Relaxed crystal structures

Ti7Ga (Fm-3m), relaxed in r2SCAN:
{"group": "Fm-3m", "cell": {"a": 8.147}, "sites": [["Ga", "4a", 0, 0, 0], ["Ti", "4b", 0.5, 0.5, 0.5], ["Ti", "24d", 0, 0.25, 0.25]]}

Ti6GaAl (Fm-3m), relaxed in r2SCAN:
{"group": "Fm-3m", "cell": {"a": 8.064}, "sites": [["Ga", "4a", 0, 0, 0], ["Al", "4b", 0.5, 0.5, 0.5], ["Ti", "24d", 0, 0.25, 0.25]]}

Ti6GaGe (Fm-3m), relaxed in r2SCAN:
{"group": "Fm-3m", "cell": {"a": 8.011}, "sites": [["Ga", "4a", 0, 0, 0], ["Ge", "4b", 0.5, 0.5, 0.5], ["Ti", "24d", 0, 0.25, 0.25]]}

Ti2NbGa (Fm-3m), relaxed in r2SCAN:
{"group": "Fm-3m", "cell": {"a": 6.392}, "sites": [["Ti", "8c", 0.25, 0.25, 0.25], ["Nb", "4a", 0, 0, 0], ["Ga", "4b", 0.5, 0.5, 0.5]]}

Sc2MoGa (Fm-3m), relaxed in r2SCAN:
{"group": "Fm-3m", "cell": {"a": 6.639}, "sites": [["Sc", "8c", 0.25, 0.25, 0.25], ["Mo", "4a", 0, 0, 0], ["Ga", "4b", 0.5, 0.5, 0.5]]}

Ti2V5Ga (Fm-3m), relaxed in r2SCAN:
{"group": "Fm-3m", "cell": {"a": 12.379}, "sites": [["Ga", "4a", 0, 0, 0], ["Ga", "4b", 0.5, 0.5, 0.5], ["Ga", "8c", 0.25, 0.25, 0.25], ["V", "24d", 0, 0.25, 0.25], ["V", "24e", 0.2621, 0, 0], ["Ti", "32f", 0.1251, 0.1251, 0.1251], ["V", "32f", 0.3739, 0.3739, 0.3739]]}

Sc6InGaB2 (Fm-3m), relaxed in r2SCAN:
{"group": "Fm-3m", "cell": {"a": 9.296}, "sites": [["Ga", "4a", 0, 0, 0], ["In", "4b", 0.5, 0.5, 0.5], ["B", "8c", 0.25, 0.25, 0.25], ["Sc", "24d", 0, 0.25, 0.25]]}

Sc6Ga2B (Fm-3m), relaxed in r2SCAN:
{"group": "Fm-3m", "cell": {"a": 8.996}, "sites": [["B", "4a", 0, 0, 0], ["Ga", "8c", 0.25, 0.25, 0.25], ["Sc", "24e", 0.2497, 0, 0]]}

LiRh2Ga (Fm-3m), relaxed in PBEsol:
{"group": "Fm-3m", "cell": {"a": 5.866}, "sites": [["Rh", "8c", 0.25, 0.25, 0.25], ["Li", "4a", 0, 0, 0], ["Ga", "4b", 0.5, 0.5, 0.5]]}

Ca6GaGeN2 (Fm-3m), relaxed in PBEsol:
{"group": "Fm-3m", "cell": {"a": 9.564}, "sites": [["Ga", "4a", 0, 0, 0], ["Ge", "4b", 0.5, 0.5, 0.5], ["N", "8c", 0.25, 0.25, 0.25], ["Ca", "24d", 0, 0.25, 0.25]]}

Sc6CuGaC2 (Fm-3m), relaxed in r2SCAN:
{"group": "Fm-3m", "cell": {"a": 8.941}, "sites": [["Ga", "4a", 0, 0, 0], ["Cu", "4b", 0.5, 0.5, 0.5], ["C", "8c", 0.25, 0.25, 0.25], ["Sc", "24d", 0, 0.25, 0.25]]}

Sc6CdGaC2 (Fm-3m), relaxed in r2SCAN:
{"group": "Fm-3m", "cell": {"a": 9.019}, "sites": [["Ga", "4a", 0, 0, 0], ["Cd", "4b", 0.5, 0.5, 0.5], ["C", "8c", 0.25, 0.25, 0.25], ["Sc", "24d", 0, 0.25, 0.25]]}

Sc6AgGaC2 (Fm-3m), relaxed in PBEsol:
{"group": "Fm-3m", "cell": {"a": 8.913}, "sites": [["Ga", "4a", 0, 0, 0], ["Ag", "4b", 0.5, 0.5, 0.5], ["C", "8c", 0.25, 0.25, 0.25], ["Sc", "24d", 0, 0.25, 0.25]]}

Sc48AgZn7Ga8C16 (Fm-3m), relaxed in r2SCAN:
{"group": "Fm-3m", "cell": {"a": 17.926}, "sites": [["Ag", "4a", 0, 0, 0], ["Zn", "4b", 0.5, 0.5, 0.5], ["Zn", "24d", 0, 0.25, 0.25], ["Ga", "8c", 0.25, 0.25, 0.25], ["Ga", "24e", 0.2491, 0, 0], ["C", "32f", 0.1248, 0.1248, 0.1248], ["C", "32f", 0.375, 0.375, 0.375], ["Sc", "48h", 0, 0.1268, 0.1268], ["Sc", "48i", 0.5, 0.1252, 0.1252], ["Sc", "96k", 0.1253, 0.1253, 0.2501]]}

Sc6Ga2BC (Fm-3m), relaxed in PBEsol:
{"group": "Fm-3m", "cell": {"a": 8.999}, "sites": [["B", "4a", 0, 0, 0], ["C", "4b", 0.5, 0.5, 0.5], ["Ga", "8c", 0.25, 0.25, 0.25], ["Sc", "24e", 0.2529, 0, 0]]}

Sc6Ga2O (Fm-3m), relaxed in PBEsol:
{"group": "Fm-3m", "cell": {"a": 8.656}, "sites": [["O", "4a", 0, 0, 0], ["Ga", "8c", 0.25, 0.25, 0.25], ["Sc", "24e", 0.2484, 0, 0]]}

Sc6ZnGaC2 (Fm-3m), relaxed in r2SCAN:
{"group": "Fm-3m", "cell": {"a": 8.961}, "sites": [["Ga", "4a", 0, 0, 0], ["Zn", "4b", 0.5, 0.5, 0.5], ["C", "8c", 0.25, 0.25, 0.25], ["Sc", "24d", 0, 0.25, 0.25]]}
